Relaxed structures from a DFT study of Al at the coincidence interface of Cu(111) with Ta-terminated trigonal Ta2N(0001)

They can include metastable forms and reference structures, such as a clean host or a free molecule. Learned potentials proposed many of the starting structures, and made any amorphous part.

A periodic cell (AlCu90N18Ta36), relaxed in r2SCAN with the first 31 atoms held:
145
Lattice="8.849 2.1896 0 -6.3207 6.5687 0 0 0 24.4581" pbc="T T T"
N 0.414 4.614 19.546
N 3.371 5.349 19.546
N 1.256 7.543 19.546
N -0.437 1.718 19.59
N 2.528 2.434 19.555
N 5.494 3.158 19.59
N -2.545 3.871 19.59
N -4.647 6.081 19.555
N -1.689 6.802 19.555
Ta 1.271 1.219 20.847
Ta 4.208 1.929 20.847
Ta -2.966 5.6 20.847
Ta 7.206 2.64 20.903
Ta -0.844 3.46 20.903
Ta 2.095 4.14 20.853
Ta 4.999 4.837 20.903
Ta 0.005 6.324 20.853
Ta 2.941 7.042 20.853
Cu 0.53 4.938 23.033
Cu 3.032 5.288 23.033
Cu -3.376 7.295 23.031
Cu 1.479 7.28 23.033
Cu 0.284 0.52 23.115
Cu 1.645 2.766 23.072
Cu 4.096 3.133 23.115
Cu -1.868 5.094 23.115
Cu -4.493 5.151 23.072
Cu -0.961 7.4 23.072
Cu -0.794 2.678 23.284
Cu 6.504 2.988 23.284
Cu 5.651 5.271 23.284
Cu 2.957 2.175 0.715
Cu 1.735 4.357 0.678
Cu 0.376 6.52 0.678
Cu -4.641 6.574 0.717
Cu -2.124 6.553 0.716
Cu 2.928 6.614 0.679
Cu 0.462 2.131 0.805
Cu 5.407 2.167 0.806
Cu 7.937 2.17 0.757
Cu -0.807 4.322 0.756
Cu -3.358 4.436 0.807
Cu 4.229 4.431 0.757
Cu 6.736 4.371 0.88
Cu -0.838 1.436 2.844
Cu 1.695 1.443 2.823
Cu 4.197 1.432 2.824
Cu 0.43 3.64 2.808
Cu 2.945 3.633 2.792
Cu 5.457 3.628 2.845
Cu -2.114 3.651 2.845
Cu -3.384 5.842 2.825
Cu -0.852 5.823 2.792
Cu 1.679 5.823 2.763
Cu 4.194 5.835 2.81
Cu 0.412 7.995 2.809
Cu 2.943 8.015 2.79
Cu 0.412 0.699 4.871
Cu -0.853 2.902 4.876
Cu 1.671 2.905 4.871
Cu 4.2 2.901 4.877
Cu 6.737 2.892 4.877
Cu -4.647 5.078 4.869
Cu -2.111 5.092 4.874
Cu 0.415 5.095 4.871
Cu 2.934 5.085 4.874
Cu 5.466 5.083 4.877
Cu -3.381 7.279 4.879
Cu -0.843 7.277 4.873
Cu 1.683 7.268 4.872
Cu 0.392 2.159 6.916
Cu 2.942 2.184 6.909
Cu 5.478 2.173 6.929
Cu 7.975 2.153 6.947
Cu -3.375 4.33 6.92
Cu -0.843 4.334 6.942
Cu 6.731 4.346 6.938
Cu -4.663 6.531 6.902
Cu -2.107 6.53 6.908
Cu 1.678 4.354 6.961
Cu 4.212 4.37 6.953
Cu 0.412 6.538 6.964
Cu 2.942 6.54 6.967
Cu 4.231 1.407 8.903
Cu 1.677 1.454 8.886
Cu -3.418 5.773 8.891
Cu -0.873 1.442 9.013
Cu -2.139 3.582 9.011
Cu 0.453 3.565 9.038
Cu 3.026 3.648 9.016
Cu 5.492 3.615 9.022
Cu -0.88 5.723 9.002
Cu 1.681 5.815 9.048
Cu 2.867 8.055 9.009
Cu 4.208 5.857 9.072
Cu 0.355 7.978 9.072
Cu -3.391 7.239 10.768
Cu 0.499 1.05 11.078
Cu 4.453 2.638 11.095
Cu 2.036 2.934 11.111
Cu -2.467 4.968 11.098
Al 0.464 4.957 11.099
Cu -4.891 5.346 11.107
Cu -0.99 6.948 11.124
Cu 6.863 2.894 11.174
Cu -0.927 2.991 11.157
Cu 5.379 4.955 11.168
Cu 2.999 5.207 11.195
Cu 1.531 7.291 11.186
Ta 2.935 0.747 13.26
Ta 3.75 3.68 13.348
Ta 2.507 8.731 13.349
Ta 5.91 1.487 13.366
Ta 0.798 2.949 13.351
Ta 6.73 4.39 13.39
Ta -1.239 5.127 13.358
Ta 1.673 5.85 13.415
Ta 4.629 6.541 13.356
N 2.511 2.428 14.633
N 5.449 3.174 14.65
N -4.631 6.096 14.628
N -1.71 6.831 14.635
N -0.426 1.699 14.651
N -2.528 3.911 14.658
N 0.41 4.626 14.705
N 3.363 5.36 14.685
N 1.249 7.555 14.687
Ta 1.254 1.223 15.915
Ta 4.199 1.954 15.919
Ta 7.151 2.687 15.938
Ta -0.857 3.411 15.948
Ta 2.101 4.136 15.948
Ta 5.048 4.873 15.938
Ta -2.959 5.61 15.916
Ta -0.016 6.339 15.948
Ta 2.945 7.069 15.939
Ta 5.891 1.461 18.288
Ta 8.844 2.192 18.289
Ta 0.834 2.91 18.289
Ta 3.791 3.642 18.292
Ta 6.736 4.374 18.313
Ta -1.276 5.101 18.291
Ta 1.678 5.835 18.283
Ta 4.634 6.564 18.287
Ta -3.377 7.293 18.279

A periodic cell (AlCu90N18Ta36), relaxed in r2SCAN with the first 31 atoms held:
145
Lattice="8.849 2.1896 0 -6.3207 6.5687 0 0 0 24.4581" pbc="T T T"
N 0.414 4.614 19.546
N 3.371 5.349 19.546
N 1.256 7.543 19.546
N -0.437 1.718 19.59
N 2.528 2.434 19.555
N 5.494 3.158 19.59
N -2.545 3.871 19.59
N -4.647 6.081 19.555
N -1.689 6.802 19.555
Ta 1.271 1.219 20.847
Ta 4.208 1.929 20.847
Ta -2.966 5.6 20.847
Ta 7.206 2.64 20.903
Ta -0.844 3.46 20.903
Ta 2.095 4.14 20.853
Ta 4.999 4.837 20.903
Ta 0.005 6.324 20.853
Ta 2.941 7.042 20.853
Cu 0.53 4.938 23.033
Cu 3.032 5.288 23.033
Cu -3.376 7.295 23.031
Cu 1.479 7.28 23.033
Cu 0.284 0.52 23.115
Cu 1.645 2.766 23.072
Cu 4.096 3.133 23.115
Cu -1.868 5.094 23.115
Cu -4.493 5.151 23.072
Cu -0.961 7.4 23.072
Cu -0.794 2.678 23.284
Cu 6.504 2.988 23.284
Cu 5.651 5.271 23.284
Cu 2.963 2.177 0.716
Cu 1.74 4.359 0.679
Cu 0.382 6.521 0.679
Cu -4.635 6.576 0.718
Cu -2.118 6.555 0.718
Cu 2.934 6.617 0.68
Cu 0.468 2.134 0.804
Cu 5.413 2.168 0.806
Cu 7.943 2.172 0.756
Cu -0.801 4.324 0.757
Cu -3.352 4.438 0.808
Cu 4.235 4.434 0.757
Cu 6.743 4.374 0.879
Cu -0.826 1.44 2.841
Cu 1.707 1.447 2.825
Cu 4.207 1.435 2.825
Cu 0.441 3.644 2.809
Cu 2.957 3.638 2.791
Cu 5.468 3.631 2.841
Cu -2.103 3.654 2.844
Cu -3.373 5.844 2.829
Cu -0.84 5.824 2.795
Cu 1.688 5.826 2.766
Cu 4.203 5.84 2.813
Cu 0.422 7.997 2.807
Cu 2.952 8.019 2.792
Cu 0.429 0.707 4.871
Cu -0.835 2.907 4.874
Cu 1.69 2.914 4.872
Cu 4.217 2.908 4.872
Cu 6.753 2.899 4.867
Cu -4.636 5.085 4.876
Cu -2.096 5.092 4.879
Cu 0.432 5.096 4.882
Cu 2.945 5.092 4.88
Cu 5.478 5.09 4.873
Cu -3.364 7.282 4.882
Cu -0.828 7.279 4.871
Cu 1.695 7.271 4.874
Cu 0.423 2.176 6.914
Cu 2.969 2.192 6.905
Cu 5.5 2.178 6.911
Cu 7.997 2.163 6.933
Cu -3.363 4.337 6.924
Cu 4.226 4.379 6.948
Cu 6.749 4.357 6.923
Cu -4.646 6.545 6.911
Cu -2.085 6.528 6.911
Cu -0.822 4.335 6.954
Cu 1.696 4.359 6.987
Cu 0.429 6.536 6.973
Cu 2.951 6.546 6.98
Cu 4.262 1.414 8.886
Cu 1.711 1.483 8.894
Cu -3.403 5.788 8.894
Cu -0.83 1.466 8.976
Cu -2.115 3.597 9.011
Cu 5.513 3.621 8.998
Cu 3.054 3.659 9.025
Cu -0.854 5.715 9.022
Cu 0.382 7.974 9.042
Cu 2.885 8.066 9.013
Cu 0.475 3.587 9.085
Cu 1.689 5.809 9.086
Cu 4.226 5.868 9.08
Cu -3.334 7.263 10.765
Cu 0.564 1.091 11.082
Cu 4.482 2.627 11.102
Al 6.927 2.891 11.11
Cu 2.068 2.976 11.129
Cu -2.465 4.978 11.086
Cu -4.871 5.374 11.113
Cu -0.93 6.924 11.12
Cu -0.919 3.022 11.177
Cu 0.499 4.946 11.199
Cu 5.401 4.952 11.167
Cu 3.035 5.218 11.199
Cu 1.56 7.265 11.183
Ta 2.93 0.738 13.255
Ta -1.243 5.125 13.344
Ta 2.507 8.728 13.342
Ta 5.905 1.481 13.365
Ta 0.803 2.941 13.358
Ta 3.744 3.676 13.354
Ta 6.72 4.396 13.418
Ta 1.674 5.836 13.397
Ta 4.625 6.539 13.354
N 2.514 2.418 14.636
N -4.634 6.094 14.63
N -1.716 6.826 14.633
N -0.426 1.687 14.652
N 5.45 3.165 14.661
N -2.535 3.927 14.659
N 0.407 4.626 14.683
N 3.361 5.364 14.684
N 1.251 7.548 14.679
Ta 1.254 1.221 15.922
Ta 4.198 1.952 15.925
Ta 7.151 2.683 15.945
Ta -0.857 3.41 15.938
Ta 2.096 4.138 15.938
Ta 5.047 4.874 15.941
Ta -2.959 5.608 15.92
Ta -0.016 6.335 15.939
Ta 2.943 7.067 15.941
Ta 5.891 1.46 18.29
Ta 8.844 2.191 18.292
Ta 0.833 2.911 18.287
Ta 3.791 3.642 18.29
Ta 6.736 4.374 18.311
Ta -1.276 5.1 18.289
Ta 1.678 5.834 18.28
Ta 4.633 6.563 18.289
Ta -3.377 7.294 18.283

A periodic cell (AlCu90N18Ta36), relaxed in r2SCAN with the first 31 atoms held:
145
Lattice="8.849 2.1896 0 -6.3207 6.5687 0 0 0 24.4581" pbc="T T T"
N 0.414 4.614 19.546
N 3.371 5.349 19.546
N 1.256 7.543 19.546
N -0.437 1.718 19.59
N 2.528 2.434 19.555
N 5.494 3.158 19.59
N -2.545 3.871 19.59
N -4.647 6.081 19.555
N -1.689 6.802 19.555
Ta 1.271 1.219 20.847
Ta 4.208 1.929 20.847
Ta -2.966 5.6 20.847
Ta 7.206 2.64 20.903
Ta -0.844 3.46 20.903
Ta 2.095 4.14 20.853
Ta 4.999 4.837 20.903
Ta 0.005 6.324 20.853
Ta 2.941 7.042 20.853
Cu 0.53 4.938 23.033
Cu 3.032 5.288 23.033
Cu -3.376 7.295 23.031
Cu 1.479 7.28 23.033
Cu 0.284 0.52 23.115
Cu 1.645 2.766 23.072
Cu 4.096 3.133 23.115
Cu -1.868 5.094 23.115
Cu -4.493 5.151 23.072
Cu -0.961 7.4 23.072
Cu -0.794 2.678 23.284
Cu 6.504 2.988 23.284
Cu 5.651 5.271 23.284
Cu 2.956 2.183 0.718
Cu 1.733 4.364 0.68
Cu 0.375 6.528 0.68
Cu -4.642 6.582 0.719
Cu -2.125 6.56 0.718
Cu 2.928 6.622 0.681
Cu 0.461 2.14 0.81
Cu 5.406 2.174 0.808
Cu 7.938 2.178 0.759
Cu -0.808 4.33 0.759
Cu -3.358 4.442 0.808
Cu 4.228 4.438 0.759
Cu 6.736 4.378 0.883
Cu -0.838 1.449 2.849
Cu 4.196 1.445 2.826
Cu 1.695 1.455 2.827
Cu 2.943 3.646 2.795
Cu 5.456 3.64 2.848
Cu -2.114 3.663 2.849
Cu 0.428 3.654 2.815
Cu -0.852 5.837 2.796
Cu 1.678 5.837 2.766
Cu 4.193 5.848 2.813
Cu -3.384 5.853 2.828
Cu 0.412 8.01 2.813
Cu 2.942 8.028 2.796
Cu 0.412 0.717 4.879
Cu -0.853 2.919 4.884
Cu 1.668 2.921 4.878
Cu 4.197 2.919 4.879
Cu 6.736 2.912 4.883
Cu -4.647 5.095 4.876
Cu -2.109 5.108 4.88
Cu 0.416 5.113 4.882
Cu 2.93 5.103 4.879
Cu 5.465 5.102 4.883
Cu -3.38 7.294 4.883
Cu -0.844 7.297 4.877
Cu 1.681 7.286 4.878
Cu 0.392 2.185 6.93
Cu 2.943 2.202 6.912
Cu 5.476 2.199 6.93
Cu -3.374 4.357 6.93
Cu 6.731 4.373 6.948
Cu -4.663 6.558 6.912
Cu -2.104 6.55 6.913
Cu 7.973 2.184 6.954
Cu -0.843 4.353 6.956
Cu 1.676 4.37 6.978
Cu 4.214 4.393 6.954
Cu 0.407 6.563 6.978
Cu 2.94 6.566 6.976
Cu 4.239 1.43 8.898
Cu 1.677 1.497 8.899
Cu -3.423 5.814 8.9
Cu -0.869 1.486 9.027
Cu -2.139 3.615 9.028
Cu 5.501 3.64 9.027
Cu 3.045 3.667 9.025
Cu -0.888 5.729 9.027
Cu 2.863 8.103 9.025
Cu 0.453 3.596 9.091
Al 1.673 5.833 9.115
Cu 4.222 5.894 9.089
Cu 0.347 8.011 9.09
Cu 2.941 0.729 10.769
Cu 0.514 1.146 11.105
Cu 4.509 2.623 11.104
Cu 2.085 3.004 11.139
Cu -2.529 4.989 11.105
Cu -4.923 5.425 11.137
Cu -0.986 6.902 11.139
Cu 6.91 2.933 11.175
Cu -0.954 3.068 11.176
Cu 5.385 4.948 11.174
Cu 0.494 4.955 11.22
Cu 3.029 5.263 11.218
Cu 1.499 7.305 11.218
Ta 2.935 0.735 13.258
Ta 3.752 3.675 13.347
Ta -1.244 5.125 13.349
Ta 2.51 8.726 13.35
Ta 5.917 1.482 13.354
Ta 0.799 2.94 13.353
Ta 6.729 4.382 13.392
Ta 1.674 5.841 13.409
Ta 4.624 6.536 13.352
N 2.514 2.42 14.632
N -4.63 6.091 14.631
N -1.71 6.827 14.631
N -0.426 1.693 14.651
N 5.451 3.168 14.652
N -2.531 3.91 14.652
N 0.409 4.623 14.685
N 3.363 5.357 14.684
N 1.251 7.548 14.684
Ta 1.256 1.22 15.918
Ta 4.201 1.95 15.918
Ta 7.152 2.684 15.939
Ta -0.855 3.41 15.938
Ta 2.098 4.133 15.94
Ta 5.049 4.872 15.938
Ta -2.959 5.606 15.917
Ta -0.016 6.333 15.94
Ta 2.945 7.065 15.94
Ta 5.891 1.46 18.288
Ta 8.844 2.191 18.29
Ta 0.834 2.91 18.287
Ta 3.791 3.64 18.29
Ta 6.736 4.374 18.311
Ta -1.276 5.101 18.289
Ta 1.679 5.834 18.281
Ta 4.634 6.563 18.288
Ta -3.377 7.293 18.279

A periodic cell (AlCu90N18Ta36), relaxed in r2SCAN with the first 31 atoms held:
145
Lattice="8.849 2.1896 0 -6.3207 6.5687 0 0 0 24.4581" pbc="T T T"
N 0.414 4.614 19.546
N 3.371 5.349 19.546
N 1.256 7.543 19.546
N -0.437 1.718 19.59
N 2.528 2.434 19.555
N 5.494 3.158 19.59
N -2.545 3.871 19.59
N -4.647 6.081 19.555
N -1.689 6.802 19.555
Ta 1.271 1.219 20.847
Ta 4.208 1.929 20.847
Ta -2.966 5.6 20.847
Ta 7.206 2.64 20.903
Ta -0.844 3.46 20.903
Ta 2.095 4.14 20.853
Ta 4.999 4.837 20.903
Ta 0.005 6.324 20.853
Ta 2.941 7.042 20.853
Cu 0.53 4.938 23.033
Cu 3.032 5.288 23.033
Cu -3.376 7.295 23.031
Cu 1.479 7.28 23.033
Cu 0.284 0.52 23.115
Cu 1.645 2.766 23.072
Cu 4.096 3.133 23.115
Cu -1.868 5.094 23.115
Cu -4.493 5.151 23.072
Cu -0.961 7.4 23.072
Cu -0.794 2.678 23.284
Cu 6.504 2.988 23.284
Cu 5.651 5.271 23.284
Cu 2.96 2.178 0.718
Cu 1.738 4.36 0.68
Cu 0.38 6.524 0.681
Cu -4.638 6.578 0.718
Cu -2.121 6.556 0.72
Cu 2.931 6.617 0.681
Cu 0.465 2.135 0.807
Cu 5.411 2.17 0.809
Cu 7.941 2.174 0.76
Cu -0.804 4.326 0.758
Cu -3.354 4.439 0.807
Cu 4.233 4.434 0.759
Cu 6.74 4.375 0.882
Cu -0.832 1.443 2.847
Cu 1.7 1.447 2.826
Cu 4.203 1.437 2.828
Cu 0.436 3.646 2.811
Cu 2.952 3.638 2.795
Cu 5.464 3.633 2.848
Cu -2.108 3.658 2.848
Cu -3.379 5.847 2.828
Cu -0.844 5.828 2.797
Cu 1.685 5.827 2.769
Cu 4.2 5.84 2.811
Cu 0.418 8 2.816
Cu 2.948 8.02 2.795
Cu 0.418 0.705 4.875
Cu -0.843 2.911 4.88
Cu 1.68 2.912 4.875
Cu 4.211 2.909 4.882
Cu 6.747 2.899 4.881
Cu -4.641 5.082 4.875
Cu -2.103 5.1 4.879
Cu 0.426 5.101 4.882
Cu 2.945 5.091 4.88
Cu 5.475 5.092 4.88
Cu -3.374 7.285 4.883
Cu -0.835 7.283 4.883
Cu 1.69 7.271 4.882
Cu 0.406 2.167 6.92
Cu 2.962 2.189 6.911
Cu 5.493 2.183 6.934
Cu -3.366 4.342 6.928
Cu 6.739 4.357 6.94
Cu -4.656 6.537 6.905
Cu -2.098 6.536 6.92
Cu 7.984 2.161 6.953
Cu -0.835 4.346 6.952
Cu 1.695 4.365 6.973
Cu 4.227 4.381 6.959
Cu 0.42 6.547 6.987
Cu 2.947 6.546 6.981
Cu 4.259 1.416 8.906
Cu 1.7 1.458 8.888
Cu -3.41 5.79 8.903
Cu -0.859 1.452 9.021
Cu -2.138 3.595 9.029
Cu 5.511 3.623 9.029
Cu 3.056 3.66 9.031
Cu -0.871 5.723 9.036
Cu 2.873 8.066 9.017
Al 0.48 3.584 9.101
Cu 1.686 5.829 9.098
Cu 4.216 5.876 9.082
Cu 0.367 7.987 9.089
Cu -3.366 7.286 10.77
Cu 0.523 1.144 11.104
Cu 4.51 2.621 11.109
Cu -2.525 4.989 11.113
Cu -4.918 5.42 11.131
Cu -0.972 6.908 11.141
Cu 6.91 2.929 11.178
Cu 2.095 2.998 11.156
Cu -0.955 3.07 11.19
Cu 5.383 4.949 11.171
Cu 0.496 4.967 11.212
Cu 3.024 5.261 11.206
Cu 1.512 7.3 11.202
Ta 2.93 0.741 13.257
Ta 3.752 3.681 13.348
Ta 2.507 8.729 13.345
Ta 5.912 1.486 13.359
Ta 0.796 2.944 13.363
Ta 6.724 4.384 13.397
Ta -1.244 5.126 13.35
Ta 1.675 5.847 13.401
Ta 4.624 6.541 13.352
N 2.514 2.424 14.632
N -4.633 6.094 14.63
N -1.713 6.83 14.63
N -0.429 1.693 14.652
N 5.447 3.17 14.655
N -2.533 3.913 14.654
N 0.409 4.629 14.684
N 3.363 5.361 14.684
N 1.25 7.55 14.682
Ta 1.254 1.221 15.919
Ta 4.199 1.953 15.918
Ta 7.15 2.686 15.938
Ta -0.856 3.412 15.939
Ta 2.097 4.137 15.939
Ta 5.048 4.875 15.94
Ta -2.96 5.609 15.917
Ta -0.016 6.335 15.938
Ta 2.943 7.068 15.939
Ta 5.891 1.46 18.288
Ta 8.844 2.191 18.289
Ta 0.834 2.91 18.287
Ta 3.791 3.641 18.29
Ta 6.736 4.374 18.312
Ta -1.277 5.101 18.289
Ta 1.678 5.835 18.28
Ta 4.633 6.563 18.288
Ta -3.377 7.293 18.28

A periodic cell (AlCu90N18Ta36), relaxed in r2SCAN with the first 31 atoms held:
145
Lattice="8.849 2.1896 0 -6.3207 6.5687 0 0 0 24.4581" pbc="T T T"
N 0.414 4.614 19.546
N 3.371 5.349 19.546
N 1.256 7.543 19.546
N -0.437 1.718 19.59
N 2.528 2.434 19.555
N 5.494 3.158 19.59
N -2.545 3.871 19.59
N -4.647 6.081 19.555
N -1.689 6.802 19.555
Ta 1.271 1.219 20.847
Ta 4.208 1.929 20.847
Ta -2.966 5.6 20.847
Ta 7.206 2.64 20.903
Ta -0.844 3.46 20.903
Ta 2.095 4.14 20.853
Ta 4.999 4.837 20.903
Ta 0.005 6.324 20.853
Ta 2.941 7.042 20.853
Cu 0.53 4.938 23.033
Cu 3.032 5.288 23.033
Cu -3.376 7.295 23.031
Cu 1.479 7.28 23.033
Cu 0.284 0.52 23.115
Cu 1.645 2.766 23.072
Cu 4.096 3.133 23.115
Cu -1.868 5.094 23.115
Cu -4.493 5.151 23.072
Cu -0.961 7.4 23.072
Cu -0.794 2.678 23.284
Cu 6.504 2.988 23.284
Cu 5.651 5.271 23.284
Cu 2.954 2.171 0.716
Cu 1.731 4.354 0.68
Cu -2.128 6.548 0.716
Cu 0.374 6.516 0.679
Cu -4.645 6.57 0.72
Cu 2.924 6.61 0.683
Cu 0.459 2.128 0.807
Cu 5.404 2.162 0.803
Cu 7.935 2.165 0.757
Cu -0.811 4.317 0.758
Cu -3.362 4.431 0.807
Cu 4.226 4.428 0.757
Cu 6.734 4.366 0.88
Cu -0.842 1.429 2.845
Cu 1.689 1.436 2.827
Cu 4.192 1.422 2.822
Cu -2.12 3.641 2.844
Cu 0.426 3.635 2.812
Cu 2.94 3.626 2.791
Cu 5.452 3.617 2.839
Cu -3.389 5.832 2.827
Cu -0.857 5.813 2.794
Cu 1.671 5.816 2.771
Cu 4.187 5.828 2.811
Cu 0.406 7.987 2.809
Cu 2.935 8.008 2.797
Cu 0.404 0.692 4.879
Cu -0.857 2.893 4.875
Cu 1.664 2.899 4.875
Cu 4.193 2.888 4.87
Cu 6.731 2.881 4.872
Cu -4.658 5.067 4.876
Cu -2.118 5.074 4.874
Cu 0.407 5.085 4.888
Cu 2.924 5.075 4.878
Cu 5.457 5.067 4.87
Cu -3.388 7.264 4.877
Cu -0.85 7.262 4.872
Cu 1.671 7.258 4.883
Cu 0.388 2.157 6.923
Cu 2.934 2.167 6.899
Cu 5.471 2.155 6.915
Cu -3.387 4.305 6.911
Cu 6.728 4.334 6.927
Cu 4.201 4.353 6.944
Cu -4.674 6.521 6.91
Cu -2.114 6.502 6.901
Cu 7.963 2.146 6.954
Cu -0.85 4.317 6.96
Cu 1.666 4.347 6.981
Cu 0.399 6.524 6.992
Cu 2.924 6.527 6.98
Cu 4.215 1.373 8.874
Cu 1.668 1.453 8.891
Cu -3.431 5.74 8.874
Cu -0.868 1.444 9.012
Cu -2.145 3.566 9.018
Cu 3.016 3.632 9.007
Cu 5.494 3.603 8.992
Cu -0.885 5.687 9.032
Cu 2.848 8.048 9.017
Cu 0.455 3.569 9.083
Cu 1.662 5.796 9.097
Cu 4.194 5.842 9.069
Cu 0.339 7.962 9.086
Cu -3.404 7.18 10.744
Cu 0.52 1.073 11.09
Al 4.489 2.557 11.058
Cu 2.07 2.928 11.134
Cu -2.514 4.926 11.102
Cu -4.939 5.325 11.113
Cu 6.916 2.899 11.168
Cu -0.938 3.01 11.163
Cu 0.501 4.909 11.207
Cu 5.37 4.911 11.167
Cu 3.001 5.189 11.2
Cu -0.974 6.851 11.154
Cu 1.499 7.264 11.197
Ta 2.943 0.757 13.239
Ta -1.242 5.121 13.349
Ta 2.505 8.723 13.345
Ta 5.916 1.491 13.369
Ta 0.794 2.938 13.357
Ta 3.746 3.689 13.384
Ta 6.73 4.387 13.393
Ta 1.672 5.844 13.397
Ta 4.631 6.537 13.351
N 2.512 2.414 14.638
N -4.624 6.098 14.619
N -1.714 6.828 14.628
N -0.425 1.689 14.651
N 5.453 3.171 14.665
N -2.531 3.914 14.656
N 0.411 4.627 14.682
N 3.361 5.381 14.69
N 1.259 7.548 14.685
Ta 1.257 1.22 15.919
Ta 4.201 1.95 15.925
Ta 7.155 2.687 15.944
Ta -0.854 3.412 15.935
Ta 2.1 4.137 15.936
Ta 5.051 4.876 15.943
Ta -2.958 5.61 15.917
Ta -0.013 6.336 15.937
Ta 2.946 7.068 15.944
Ta 5.891 1.46 18.289
Ta 8.844 2.193 18.293
Ta 0.835 2.912 18.285
Ta 3.791 3.642 18.289
Ta 6.736 4.374 18.312
Ta -1.275 5.1 18.288
Ta 1.679 5.835 18.279
Ta 4.635 6.563 18.29
Ta -3.376 7.294 18.282

A periodic cell (AlCu90N18Ta36), relaxed in r2SCAN with the first 31 atoms held:
145
Lattice="8.849 2.1896 0 -6.3207 6.5687 0 0 0 24.4581" pbc="T T T"
N 0.414 4.614 19.546
N 3.371 5.349 19.546
N 1.256 7.543 19.546
N -0.437 1.718 19.59
N 2.528 2.434 19.555
N 5.494 3.158 19.59
N -2.545 3.871 19.59
N -4.647 6.081 19.555
N -1.689 6.802 19.555
Ta 1.271 1.219 20.847
Ta 4.208 1.929 20.847
Ta -2.966 5.6 20.847
Ta 7.206 2.64 20.903
Ta -0.844 3.46 20.903
Ta 2.095 4.14 20.853
Ta 4.999 4.837 20.903
Ta 0.005 6.324 20.853
Ta 2.941 7.042 20.853
Cu 0.53 4.938 23.033
Cu 3.032 5.288 23.033
Cu -3.376 7.295 23.031
Cu 1.479 7.28 23.033
Cu 0.284 0.52 23.115
Cu 1.645 2.766 23.072
Cu 4.096 3.133 23.115
Cu -1.868 5.094 23.115
Cu -4.493 5.151 23.072
Cu -0.961 7.4 23.072
Cu -0.794 2.678 23.284
Cu 6.504 2.988 23.284
Cu 5.651 5.271 23.284
Cu 2.957 2.182 0.719
Cu 1.735 4.364 0.68
Cu 0.377 6.526 0.68
Cu -4.641 6.58 0.721
Cu -2.124 6.559 0.719
Cu 2.928 6.621 0.683
Cu 0.463 2.139 0.809
Cu 5.407 2.172 0.807
Cu 7.938 2.176 0.759
Cu -0.807 4.328 0.758
Cu -3.357 4.441 0.808
Cu 4.229 4.438 0.758
Cu 6.737 4.377 0.881
Cu -0.836 1.447 2.847
Cu 4.196 1.442 2.827
Cu 1.696 1.454 2.83
Cu 2.945 3.646 2.795
Cu 5.457 3.637 2.843
Cu -2.113 3.659 2.847
Cu 0.432 3.653 2.813
Cu -3.383 5.85 2.831
Cu -0.851 5.831 2.796
Cu 1.678 5.835 2.769
Cu 4.194 5.847 2.813
Cu 0.412 8.006 2.812
Cu 2.942 8.027 2.799
Cu 0.413 0.717 4.883
Cu -0.847 2.917 4.876
Cu 1.675 2.923 4.879
Cu 4.2 2.916 4.876
Cu 6.738 2.909 4.875
Cu -4.65 5.093 4.881
Cu -2.108 5.1 4.881
Cu 0.417 5.109 4.887
Cu 2.93 5.105 4.88
Cu 5.465 5.097 4.877
Cu -3.379 7.289 4.887
Cu -0.844 7.287 4.874
Cu 1.679 7.285 4.885
Cu 0.4 2.19 6.928
Cu 2.944 2.199 6.914
Cu 5.481 2.185 6.917
Cu -3.378 4.355 6.925
Cu 4.205 4.393 6.948
Cu 6.739 4.375 6.932
Cu -2.102 6.539 6.915
Cu -4.664 6.557 6.92
Cu 7.978 2.178 6.956
Cu -0.837 4.352 6.958
Cu 1.679 4.378 6.984
Cu 0.411 6.555 6.986
Cu 2.933 6.564 6.986
Cu 4.24 1.417 8.9
Cu 1.677 1.495 8.905
Cu -3.421 5.807 8.903
Cu -0.851 1.482 9.02
Cu -2.128 3.627 9.026
Al 5.497 3.637 9.035
Cu 3.016 3.671 9.028
Cu -0.865 5.736 9.028
Cu 2.864 8.084 9.028
Cu 0.455 3.608 9.085
Cu 1.676 5.829 9.093
Cu 4.206 5.892 9.089
Cu 0.364 7.986 9.091
Cu -3.385 7.284 10.771
Cu 0.514 1.125 11.106
Cu 4.499 2.603 11.122
Cu 2.074 2.991 11.142
Cu -2.523 4.983 11.106
Cu -4.918 5.402 11.134
Cu -0.983 6.891 11.148
Cu 6.906 2.925 11.18
Cu -0.941 3.061 11.18
Cu 0.498 4.958 11.199
Cu 5.379 4.952 11.189
Cu 3.014 5.251 11.205
Cu 1.509 7.297 11.204
Ta 2.937 0.735 13.257
Ta -1.242 5.122 13.346
Ta 2.507 8.724 13.349
Ta 5.914 1.481 13.36
Ta 0.799 2.938 13.357
Ta 3.749 3.679 13.351
Ta 6.728 4.382 13.397
Ta 1.671 5.84 13.397
Ta 4.624 6.538 13.358
N 2.515 2.418 14.632
N -4.631 6.093 14.631
N -1.71 6.825 14.631
N -0.425 1.69 14.652
N 5.449 3.169 14.653
N -2.53 3.912 14.653
N 0.409 4.624 14.683
N 3.36 5.36 14.684
N 1.251 7.545 14.683
Ta 1.255 1.219 15.918
Ta 4.2 1.951 15.918
Ta 7.151 2.684 15.939
Ta -0.856 3.41 15.938
Ta 2.098 4.134 15.938
Ta 5.049 4.872 15.938
Ta -2.959 5.606 15.918
Ta -0.016 6.333 15.938
Ta 2.944 7.065 15.939
Ta 5.891 1.46 18.288
Ta 8.844 2.191 18.29
Ta 0.834 2.91 18.287
Ta 3.791 3.641 18.29
Ta 6.736 4.374 18.311
Ta -1.276 5.1 18.289
Ta 1.679 5.834 18.28
Ta 4.634 6.562 18.288
Ta -3.376 7.293 18.279
